Relaxed surfaces of GaCuPd2 (I4/mmm)

Miller indices refer to the conventional cell with roughly a = 4.0 Å, c = 6.8 Å. A slab's termination, or an adsorbate's site, needn't be the most stable one. Unless it was free, the lattice is the bulk crystal's, which may come from another functional.

A (112) slab (7 Cu, 7 Ga and 14 Pd atoms), relaxed in PBEsol:
28
Lattice="4.411 0 0 0 5.6377 0 0 0 27.2889" pbc="T T F"
Cu 0.236 2.819 7.047
Ga 0.223 0 7.072
Pd 2.447 1.405 7.258
Pd 2.447 4.233 7.258
Pd 0.392 1.416 9.262
Pd 0.392 4.222 9.262
Cu 2.601 0 9.386
Ga 2.612 2.819 9.36
Ga 0.856 0 11.432
Cu 0.866 2.819 11.448
Pd 3.072 1.411 11.506
Pd 3.072 4.226 11.506
Cu 3.418 0 13.644
Pd 1.212 1.405 13.644
Ga 3.418 2.819 13.644
Pd 1.212 4.233 13.644
Pd 3.763 1.411 15.783
Cu 1.559 2.819 15.84
Pd 3.763 4.226 15.783
Ga 1.569 0 15.857
Cu 4.234 0 17.903
Ga 4.224 2.819 17.929
Pd 2.032 1.416 18.027
Pd 2.032 4.222 18.027
Pd 4.388 1.405 20.031
Pd 4.388 4.233 20.031
Ga 2.202 0 20.216
Cu 2.188 2.819 20.242

A (100) slab (7 Cu, 7 Ga and 14 Pd atoms), relaxed in PBEsol:
28
Lattice="3.9865 0 0 0 6.7855 0 0 0 26.2394" pbc="T T F"
Ga 0 0 7.154
Pd 1.993 1.61 7.19
Cu 0 3.393 7.161
Pd 1.993 5.176 7.19
Ga 1.993 3.393 9.065
Cu 1.993 0 9.175
Pd 0 1.723 9.152
Pd 0 5.062 9.152
Ga 0 0 11.118
Pd 1.993 1.713 11.125
Pd 1.993 5.072 11.125
Cu 0 3.393 11.158
Cu 1.993 0 13.12
Pd 0 1.679 13.12
Ga 1.993 3.393 13.12
Pd 0 5.107 13.12
Ga 0 0 15.122
Pd 1.993 1.713 15.114
Cu 0 3.393 15.082
Pd 1.993 5.072 15.114
Cu 1.993 0 17.064
Pd 0 1.723 17.088
Pd 0 5.062 17.088
Ga 1.993 3.393 17.175
Pd 1.993 1.61 19.05
Pd 1.993 5.176 19.05
Ga 0 0 19.085
Cu 0 3.393 19.079

A (213) slab (16 Cu, 16 Ga and 32 Pd atoms), relaxed in PBEsol:
64
Lattice="4.411 0 0 -0.8081 17.4601 0 0 0 25.4811" pbc="T T F"
Cu 1.963 16.979 7.335
Pd 0.562 0.825 7.604
Pd 2.47 9.616 7.703
Ga 0.233 10.954 7.823
Ga 2.739 2.212 7.883
Pd 0.541 3.54 8.234
Pd 2.439 12.283 8.346
Cu 0.217 13.65 8.416
Cu 2.732 4.89 8.518
Pd 0.523 6.242 8.904
Pd 2.416 14.988 8.967
Ga 0.164 16.3 9.092
Ga 2.678 7.566 9.151
Pd 0.387 8.98 9.489
Pd 3.16 0.261 9.701
Cu 0.943 1.669 9.94
Cu 2.601 10.338 10.066
Pd 0.376 11.758 10.262
Pd 3.134 3.011 10.356
Ga 0.927 4.4 10.596
Ga 2.594 13.096 10.723
Pd 0.357 14.486 10.912
Pd 3.115 5.747 11.019
Cu 0.914 7.157 11.271
Cu 2.563 15.813 11.441
Pd 0.341 17.201 11.613
Pd 3.112 8.446 11.744
Ga 0.87 9.846 11.963
Ga 3.378 1.103 12.111
Pd 1.145 2.506 12.348
Pd 3.09 11.179 12.463
Cu 0.875 12.584 12.679
Cu 3.35 3.837 12.803
Pd 1.136 5.243 13.018
Pd 3.08 13.916 13.133
Ga 0.848 15.319 13.37
Ga 3.356 6.575 13.518
Pd 1.114 7.975 13.737
Pd 3.077 16.681 13.868
Cu 1.663 0.608 14.04
Cu 3.312 9.264 14.21
Pd 1.111 10.675 14.462
Pd 3.869 1.935 14.569
Ga 1.632 3.326 14.758
Ga 3.299 12.021 14.885
Pd 1.092 13.41 15.126
Pd 3.85 4.663 15.219
Cu 1.624 6.083 15.416
Cu 3.282 14.753 15.541
Pd 1.066 16.161 15.78
Pd 3.838 7.441 15.992
Ga 1.548 8.855 16.331
Ga 4.061 0.122 16.389
Pd 1.81 1.433 16.514
Pd 3.703 10.18 16.577
Cu 1.494 11.532 16.963
Cu 4.009 2.771 17.065
Pd 1.787 4.138 17.135
Pd 3.684 12.881 17.247
Ga 1.487 14.209 17.598
Ga 3.992 5.468 17.658
Pd 1.756 6.805 17.778
Pd 3.663 15.596 17.877
Cu 1.455 16.903 18.146

A (101) slab (5 Cu, 5 Ga and 10 Pd atoms), relaxed in PBEsol with the first 10 atoms held:
20
Lattice="3.9865 0 0 -1.9932 3.9349 0 0 0 30.6065" pbc="T T F"
Pd 1.993 2.369 11.436
Ga 0 3.831 12.296
Pd 0 1.359 13.155
Cu 1.993 2.821 14.014
Pd 1.993 0.349 14.874
Ga 0 1.812 15.733
Pd 1.993 3.274 16.592
Cu 1.993 0.802 17.451
Pd 0 2.265 18.311
Ga 1.993 3.727 19.17
Cu 0 2.99 7.274
Pd 0 0.536 8.061
Ga 1.993 1.961 8.784
Pd 0 3.399 9.744
Cu 0 0.921 10.601
Pd 1.993 1.242 20.016
Cu 0 2.702 20.84
Pd 0 0.241 21.782
Ga 1.993 1.583 22.678
Pd 0 2.969 23.298
